Relaxed structures from a DFT study of the etch step (*N)2(*NH)Si(NH2) + HF(g) + HF(g) → (*N)2(*NH)SiF + HF(g) + NH3(g) (HF replacing NH2, with a second HF as the proton's relay) on β-Si3N4(0001) with 6.0 NH2 and 6.0 NH per nm²

They can include metastable forms and reference structures, such as a clean host or a free molecule. Learned potentials proposed many of the starting structures, and made any amorphous part.

A slab (F2H47N69Si45), relaxed in r2SCAN+rVV10 with the first 60 atoms held:
163
Lattice="13.1581 0 0 -6.5791 11.3953 0 0 0 25" pbc="T T F"
H 10.907 0.976 6
H 6.859 1.361 6
H 1.971 1.461 6
H 4.328 4.775 6
H 0.28 5.159 6
H 8.55 5.26 6
H -2.251 8.573 6
H 6.859 8.958 6
H 1.971 9.058 6
H 4.546 1.866 6.36
H -0.657 2.727 6.36
H 9.269 3.005 6.359
H -2.033 5.664 6.36
H 5.922 6.525 6.36
H 2.689 6.803 6.359
H 4.546 9.463 6.36
H -0.657 10.323 6.36
H -3.89 10.602 6.359
N 8.772 0 7.197
Si 10.487 0.212 7.197
Si 7.731 1.379 7.197
Si 1.52 2.207 7.197
N -0.203 2.392 7.197
N 4.609 2.426 7.197
N 8.752 2.779 7.197
N 2.193 3.798 7.197
Si 3.908 4.011 7.197
Si 1.152 5.177 7.197
Si 8.099 6.006 7.197
N -1.97 6.225 7.197
N 6.376 6.191 7.197
N 2.173 6.577 7.197
N -4.386 7.597 7.197
Si -2.672 7.809 7.197
Si 7.731 8.975 7.197
Si 1.52 9.804 7.197
N -0.203 9.989 7.197
N 4.609 10.023 7.197
N -4.406 10.375 7.197
N 4.386 0 8.649
N 10.985 1.02 8.649
N 1.97 1.372 8.649
N 6.783 1.406 8.649
Si 5.059 1.591 8.649
Si -1.152 2.42 8.649
Si 9.251 3.586 8.649
N -2.193 3.799 8.649
N 4.406 4.818 8.649
N 0.203 5.205 8.649
N 8.549 5.171 8.649
Si -1.52 5.389 8.649
Si 5.427 6.218 8.649
Si 2.672 7.384 8.649
N 4.386 7.597 8.649
N -2.173 8.617 8.649
N 1.97 8.969 8.649
N 6.782 9.003 8.649
Si 5.059 9.188 8.649
Si -1.152 10.017 8.649
Si -3.908 11.183 8.649
N 8.773 0.001 10.125
Si 10.494 0.201 10.106
Si 7.741 1.389 10.101
Si 1.504 2.211 10.088
N -0.22 2.387 10.097
N 4.613 2.414 10.099
N 8.757 2.795 10.096
N 2.19 3.798 10.124
Si 3.911 4.005 10.104
Si 1.158 5.192 10.104
Si 8.083 6.006 10.103
N -1.962 6.211 10.095
N 6.358 6.191 10.097
N 2.183 6.592 10.095
N 8.771 7.597 10.129
Si -2.666 7.794 10.1
Si 7.736 8.984 10.102
Si 1.511 9.805 10.101
N -0.216 9.986 10.092
N 4.62 10.012 10.096
N -4.396 10.386 10.093
N 1.964 1.371 11.541
Si -3.897 11.191 11.545
N 10.982 1.005 11.56
N 6.799 1.409 11.557
Si 5.081 1.585 11.55
Si -1.172 2.406 11.558
Si 9.245 3.608 11.557
N -2.194 3.799 11.648
N 4.396 4.809 11.558
N 0.218 5.218 11.556
N 8.53 5.179 11.558
Si -1.498 5.384 11.558
Si 5.413 6.207 11.561
Si 2.67 7.402 11.558
N -2.173 8.601 11.554
N 1.957 8.977 11.554
N 6.799 9.028 11.56
Si 5.075 9.191 11.562
Si -1.155 9.997 11.552
N -2.183 11.39 11.645
N 4.389 7.603 11.652
Si 1.527 2.259 12.946
N -0.158 2.394 12.935
N 4.568 2.463 12.924
N 8.746 2.738 12.941
N 6.417 6.206 12.945
N -2.009 6.253 12.936
N 2.167 6.532 12.935
N -0.15 10.01 12.935
N 4.575 10.064 12.943
Si 10.487 0.241 13.044
Si 7.736 1.365 13.015
Si 3.901 4.035 13.034
Si 1.13 5.176 13.037
Si 8.115 6.008 13.026
Si -2.68 7.814 13.015
Si 7.721 8.962 13.025
Si 1.548 9.804 13.023
N -4.38 10.327 12.953
N 2.194 3.806 13.149
N 8.773 0.001 13.177
N -4.387 7.603 13.176
H 9.509 2.682 13.617
H -2.388 5.621 13.64
H 2.896 6.519 13.645
H 6.064 6.86 13.642
H 4.187 9.43 13.64
H -3.568 10.165 13.558
H -0.529 10.635 13.641
H -0.509 3.002 13.676
H 4.737 1.938 13.771
H 1.865 0.301 14.184
N 1.89 1.303 14.438
N 0.166 5.081 14.441
N 8.689 5.194 14.432
N -2.249 8.736 14.418
N 6.732 8.909 14.434
N 2.101 8.982 14.432
N 10.87 1.142 14.453
N 6.747 1.352 14.454
N 4.3 4.868 14.475
H 8.419 4.235 14.584
H -0.49 5.816 14.649
H 1.778 8.044 14.614
H -1.263 8.887 14.578
H 6.082 9.665 14.593
H 5.251 5.108 14.7
H 11.802 1.38 14.77
H 6.419 2.257 14.767
H 2.786 1.518 14.865
H 7.206 0.892 15.23
H 1.101 1.54 15.181
H 10.285 0.94 15.252
H 0.632 4.723 15.27
H 3.733 4.654 15.286
H 8.677 5.729 15.287
H -2.705 8.425 15.265
H 7.221 8.665 15.285
H 2.149 9.532 15.277
F 0.146 2.01 16.061
H 1.001 2.967 16.415
F 1.728 3.666 16.53
